Relaxed surfaces of TaLu4C4 (C2/m)

Miller indices refer to the conventional cell with roughly a = 24.4 Å, b = 3.4 Å, c = 6.8 Å, beta = 98.4°. A slab's termination, or an adsorbate's site, needn't be the most stable one. Unless it was free, the lattice is the bulk crystal's, which may come from another functional.

A (100) slab (8 C, 8 Lu and 2 Ta atoms, net moment 1.2 μB), relaxed in r2SCAN with the first 4 atoms held:
18
Lattice="3.3675 0 0 0 6.7754 0 0 0 24.8984" pbc="T T F"
Lu 0 3.336 12.268
C 1.684 5.12 12.276
Ta 0 6.693 12.336
C 1.684 1.505 12.361
Lu 0 3.516 7.693
Lu 0 6.625 7.722
C 1.684 5.076 7.791
C 0 3.473 9.966
Ta 1.684 5.073 10.047
C 0 6.625 10.04
Lu 1.684 1.648 10.06
C 0 6.664 14.544
Lu 1.684 1.474 14.731
Lu 1.684 5.094 14.709
C 1.684 4.934 17.048
C 1.684 1.596 17.066
Lu 0 6.652 17.119
Lu 0 3.269 17.32

A (11-2) slab (40 C, 40 Lu and 10 Ta atoms, net moment 7.9 μB), relaxed in r2SCAN:
90
Lattice="9.5534 0 0 -2.4605 11.9958 0 0 0 24.9734" pbc="T T F"
Lu -0.193 2.525 7.343
Lu 2.116 9.472 7.296
Lu 7.171 0.142 7.641
Lu -0.078 11.836 7.641
C 0.008 0.08 7.659
Lu 4.915 2.501 7.66
C 7.181 2.629 7.716
C -0.076 9.348 7.699
Lu 7.227 9.456 7.665
C 2.324 11.918 7.655
C -0.134 4.9 7.809
Lu 2.312 4.945 7.791
Lu 4.773 7.04 7.82
C 2.228 7.209 7.785
C 4.864 4.81 7.932
C 7.217 7.046 7.888
Ta -0.094 7.129 8.029
Ta 7.179 4.869 8.056
Lu 4.779 0.068 10.015
Lu 7.091 2.386 10.034
C 7.086 9.398 10.038
Lu -0.123 9.578 10.029
Lu 7.094 11.885 10.012
C -0.064 11.983 10.018
C 4.713 11.962 10.02
Lu 2.449 2.398 10.146
C 4.766 2.541 10.054
Ta 4.705 4.752 10.113
C 7.105 4.833 10.086
C -0.092 7.186 10.064
Lu 4.77 9.545 10.139
Lu 0.013 4.832 10.204
C 2.479 4.773 10.183
Lu 2.389 7.106 10.162
C 4.82 7.121 10.192
Ta 7.06 7.21 10.181
Lu 4.73 2.4 12.367
C 4.686 4.84 12.413
C 7.06 7.164 12.357
Lu 7.054 9.563 12.374
Lu 2.421 0.051 12.489
C 2.416 2.541 12.49
Ta 2.436 4.771 12.519
Lu 7.136 4.842 12.473
Lu 0.014 7.096 12.5
Ta 4.714 7.168 12.454
C 4.734 9.398 12.483
Lu 4.729 11.887 12.485
C -2.432 11.967 12.487
C 2.345 11.967 12.487
Lu 0.096 2.376 12.6
C 0.09 4.775 12.616
C 2.464 7.098 12.56
Lu 2.42 9.539 12.606
Lu 2.38 2.394 14.835
Ta 0.09 4.729 14.792
C 2.33 4.818 14.781
Lu 4.761 4.833 14.811
Lu 7.137 7.107 14.769
C 4.671 7.166 14.79
Lu 4.701 9.54 14.827
Lu 7.273 2.361 14.944
C 0.064 2.541 14.936
C 7.242 4.753 14.91
C 0.045 7.106 14.888
Ta 2.445 7.187 14.86
C 2.384 9.398 14.919
Lu 0.059 9.553 14.939
Lu 0.056 0.053 14.962
Lu 2.371 11.87 14.959
C -0.024 11.972 14.953
C 4.754 11.951 14.955
Ta 7.244 4.81 16.944
Ta -0.029 7.07 16.917
C 2.286 7.129 17.041
C -0.067 4.893 17.085
C 4.922 4.73 17.189
Lu 2.377 4.899 17.154
Lu 4.838 6.994 17.182
C 7.284 7.038 17.164
C 4.826 0.021 17.319
Lu 7.228 0.103 17.333
Lu -0.077 2.482 17.309
C 7.226 2.59 17.274
C -0.031 9.309 17.257
Lu 2.235 9.438 17.313
Lu -0.021 11.796 17.333
C -2.411 11.859 17.315
Lu 7.343 9.413 17.63
Lu 5.034 2.467 17.678
